Relaxed crystal structures

Lu2S3 (R-3m), relaxed in r2SCAN+D4:
{"group": "R-3m", "cell": {"a": 3.883, "c": 27.487}, "sites": [["Lu", "6c", 0, 0, 0.3973], ["S", "3a", 0, 0, 0], ["S", "6c", 0, 0, 0.2246]]}

Lu2S3 (C2/m), relaxed in r2SCAN+D4:
{"group": "C2/m", "cell": {"a": 6.659, "b": 11.67, "c": 15.34, "beta": 89.86}, "sites": [["Lu", "8j", 0.6712, 0.3375, 0.1004], ["Lu", "4i", 0.0037, 0, 0.3154], ["Lu", "8j", 0.0051, 0.3324, 0.3159], ["S", "2a", 0, 0, 0], ["S", "4g", 0, 0.3185, 0], ["S", "4i", 0.3263, 0, 0.2006], ["S", "8j", 0.3436, 0.3247, 0.2013], ["S", "4i", 0.6687, 0, 0.395], ["S", "8j", 0.6693, 0.3342, 0.397]]}

Lu4Hf3S12 (C2/m), relaxed in r2SCAN+D4:
{"group": "C2/m", "cell": {"a": 6.509, "b": 11.429, "c": 12.128, "beta": 100.32}, "sites": [["Hf", "2a", 0, 0, 0], ["Hf", "4i", 0.4156, 0, 0.2615], ["Lu", "8j", 0.4182, 0.3337, 0.2563], ["S", "4i", 0.718, 0, 0.1223], ["S", "8j", 0.2092, 0.1548, 0.1232], ["S", "4i", 0.1369, 0, 0.3717], ["S", "8j", 0.6138, 0.1598, 0.3669]]}

Sc2S3 (C2/m), relaxed in r2SCAN+D4:
{"group": "C2/m", "cell": {"a": 6.391, "b": 11.174, "c": 14.877, "beta": 89.95}, "sites": [["Sc", "8j", 0.6689, 0.3368, 0.0998], ["Sc", "4i", 0.003, 0, 0.3128], ["Sc", "8j", 0.0033, 0.3322, 0.3134], ["S", "2a", 0, 0, 0], ["S", "4g", 0, 0.3205, 0], ["S", "4i", 0.3268, 0, 0.199], ["S", "8j", 0.3412, 0.326, 0.1999], ["S", "4i", 0.6683, 0, 0.3938], ["S", "8j", 0.6686, 0.3341, 0.3961]]}

ThS2 (P-3m1), relaxed in r2SCAN+D4:
{"group": "P-3m1", "cell": {"a": 4.224, "c": 5.867}, "sites": [["Th", "1a", 0, 0, 0], ["S", "2d", "1/3", "2/3", 0.2319]]}

Lu4Hf3S12 (P-3), relaxed in r2SCAN+D4:
{"group": "P-3", "cell": {"a": 6.547, "c": 11.976}, "sites": [["Hf", "1a", 0, 0, 0], ["Lu", "2c", 0, 0, 0.2815], ["Hf", "2d", "1/3", "2/3", 0.2575], ["Lu", "2d", "2/3", "1/3", 0.2409], ["S", "6g", 0.3047, 0.9815, 0.1262], ["S", "6g", 0.6363, 0.9934, 0.3684]]}

Lu4HfS8 (C2/m), relaxed in r2SCAN+D4:
{"group": "C2/m", "cell": {"a": 13.259, "b": 7.628, "c": 12.353, "beta": 99.17}, "sites": [["Lu", "4e", 0.25, 0.25, 0], ["Hf", "4i", 0.2127, 0, 0.27], ["Lu", "4i", 0.712, 0, 0.2693], ["Lu", "8j", 0.4666, 0.2485, 0.2607], ["S", "4i", 0.853, 0, 0.1253], ["S", "4i", 0.3512, 0, 0.1258], ["S", "8j", 0.1173, 0.2412, 0.1366], ["S", "4i", 0.0672, 0, 0.3709], ["S", "4i", 0.559, 0, 0.3717], ["S", "8j", 0.3141, 0.2379, 0.3704]]}

Lu2HfS5 (P-1), relaxed in r2SCAN+D4:
{"group": "P-1", "cell": {"a": 6.576, "b": 9.937, "c": 12.371, "alpha": 86.79, "beta": 99.68, "gamma": 108.99}, "sites": [["Lu", "2i", 0.3955, 0.7859, 0.0012], ["Hf", "2i", 0.4175, -0.0009, 0.2676], ["Hf", "2i", 0.6217, 0.3997, 0.264], ["Lu", "2i", 0.8227, 0.7978, 0.2601], ["Lu", "2i", 0.0261, 0.2027, 0.2586], ["Lu", "2i", 0.2238, 0.6013, 0.264], ["S", "2i", 0.6952, 0.0008, 0.1274], ["S", "2i", 0.8982, 0.399, 0.1332], ["S", "2i", 0.1319, 0.8093, 0.1343], ["S", "2i", 0.3291, 0.2014, 0.1354], ["S", "2i", 0.513, 0.5985, 0.1331], ["S", "2i", 0.1331, 0.0001, 0.3711], ["S", "2i", 0.3369, 0.3979, 0.3715], ["S", "2i", 0.5287, 0.8121, 0.3735], ["S", "2i", 0.7159, 0.2003, 0.3699], ["S", "2i", 0.9102, 0.5901, 0.3721]]}

Lu2Hf3S9 (C2/m), relaxed in r2SCAN+D4:
{"group": "C2/m", "cell": {"a": 19.376, "b": 11.128, "c": 12.353, "beta": 100.51}, "sites": [["Lu", "4i", 0.3334, 0, -0.0039], ["Lu", "4i", 0.1358, 0, 0.2434], ["Lu", "4i", 0.4729, 0, 0.263], ["Lu", "4i", 0.808, 0, 0.2674], ["Hf", "8j", 0.1377, 0.3304, 0.2645], ["Hf", "8j", 0.4736, 0.338, 0.2494], ["Hf", "8j", 0.8063, 0.3321, 0.2615], ["S", "4i", 0.9043, 0, 0.1363], ["S", "4i", 0.2414, 0, 0.1301], ["S", "4i", 0.5737, 0, 0.1362], ["S", "8j", 0.0668, 0.1789, 0.134], ["S", "8j", 0.3986, 0.167, 0.1319], ["S", "8j", 0.7334, 0.1675, 0.137], ["S", "4i", 0.0373, 0, 0.3667], ["S", "4i", 0.3689, 0, 0.3729], ["S", "4i", 0.7023, 0, 0.3759], ["S", "8j", 0.2096, 0.168, 0.3691], ["S", "8j", 0.5417, 0.1752, 0.3725], ["S", "8j", 0.879, 0.1783, 0.3711]]}

Lu2HfS5 (C2/m), relaxed in r2SCAN+D4:
{"group": "C2/m", "cell": {"a": 13.045, "b": 3.744, "c": 9.549, "beta": 124.48}, "sites": [["Hf", "2a", 0, 0, 0], ["Lu", "4i", 0.0867, 0.5, 0.3944], ["S", "2c", 0, 0, 0.5], ["S", "4i", 0.0956, 0.5, 0.9271], ["S", "4i", 0.1859, 0, 0.3097]]}

Lu2HfS5 (C2/m), relaxed in r2SCAN+D4:
{"group": "C2/m", "cell": {"a": 6.539, "b": 18.857, "c": 12.404, "beta": 100.09}, "sites": [["Lu", "4g", 0, 0.3937, 0], ["Lu", "4i", 0.4199, 0, 0.2681], ["Hf", "8j", 0.4316, 0.1981, 0.263], ["Lu", "8j", 0.4267, 0.3988, 0.2599], ["S", "4i", 0.7027, 0, 0.1247], ["S", "8j", 0.7033, 0.2014, 0.1337], ["S", "8j", 0.7274, 0.3956, 0.1341], ["S", "4i", 0.1163, 0, 0.3728], ["S", "8j", 0.1368, 0.2043, 0.368], ["S", "8j", 0.1247, 0.3943, 0.3742]]}
